Relaxed surfaces of TaMnP (Pnma)

Miller indices refer to the conventional cell with roughly a = 6.2 Å, b = 3.5 Å, c = 7.4 Å. A slab's termination, or an adsorbate's site, needn't be the most stable one. Unless it was free, the lattice is the bulk crystal's, which may come from another functional.

A (010) slab (8 Mn, 8 P and 8 Ta atoms), relaxed in RPBE:
24
Lattice="6.2267 0 0 0 7.2923 0 0 0 20.2041" pbc="T T F"
Mn 0.831 3.992 7.249
Mn 3.944 6.946 7.249
P 4.727 4.588 7.356
P 1.614 6.351 7.356
Ta 0.235 1.235 7.663
Ta 3.348 2.411 7.663
P 4.568 0.9 9.246
P 1.455 2.747 9.246
Ta 2.905 4.927 9.188
Ta 6.018 6.012 9.188
Mn 2.237 0.488 9.255
Mn 5.351 3.158 9.255
Mn 0.876 4.134 10.949
Mn 3.989 6.804 10.949
Ta 0.209 1.28 11.016
Ta 3.322 2.366 11.016
P 4.772 4.546 10.958
P 1.659 6.393 10.958
Ta 2.878 4.881 12.541
Ta 5.992 6.057 12.541
P 4.613 0.941 12.848
P 1.499 2.705 12.848
Mn 2.283 0.346 12.955
Mn 5.396 3.3 12.955

A (010) slab with H added as an adsorbate (1 H, 8 Mn, 8 P and 8 Ta atoms, net moment 0.4 μB), relaxed in RPBE with the first 12 atoms held:
25
Lattice="6.2267 0 0 0 7.2923 0 0 0 20.2041" pbc="T T F"
Mn 0.831 3.992 5.999
Mn 3.944 6.946 5.999
P 4.727 4.588 6.106
P 1.614 6.351 6.106
Ta 0.235 1.235 6.413
Ta 3.348 2.411 6.413
Ta 2.905 4.927 7.938
Ta 6.018 6.012 7.938
Mn 2.237 0.488 8.005
P 4.568 0.9 7.996
P 1.455 2.747 7.996
Mn 5.351 3.158 8.005
Mn 0.877 4.127 9.711
P 4.775 4.547 9.708
P 1.661 6.388 9.69
Mn 3.984 6.81 9.695
Ta 0.206 1.277 9.765
Ta 3.321 2.366 9.766
Ta 2.885 4.884 11.298
Ta 6.002 6.039 11.3
P 4.617 0.921 11.595
P 1.506 2.687 11.603
Mn 2.3 0.349 11.679
Mn 5.388 3.277 11.722
H 1.575 6.091 12.468

A (010) slab with N added as an adsorbate (8 Mn, 1 N, 8 P and 8 Ta atoms, net moment 0.3 μB), relaxed in RPBE with the first 12 atoms held:
25
Lattice="6.2267 0 0 0 7.2923 0 0 0 20.2041" pbc="T T F"
Mn 0.831 3.992 5.999
Mn 3.944 6.946 5.999
P 4.727 4.588 6.106
P 1.614 6.351 6.106
Ta 0.235 1.235 6.413
Ta 3.348 2.411 6.413
Ta 2.905 4.927 7.938
Ta 6.018 6.012 7.938
Mn 2.237 0.488 8.005
P 4.568 0.9 7.996
P 1.455 2.747 7.996
Mn 5.351 3.158 8.005
Mn 0.881 4.143 9.705
P 4.76 4.587 9.746
P 1.652 6.395 9.659
Mn 3.966 6.802 9.726
Ta 0.199 1.272 9.765
Ta 3.32 2.364 9.776
Ta 2.793 5.001 11.433
Ta 6.139 6.062 11.455
P 4.627 0.907 11.609
P 1.499 2.743 11.581
Mn 5.39 3.226 11.558
Mn 2.275 0.468 11.765
N 1.542 6.063 12.583
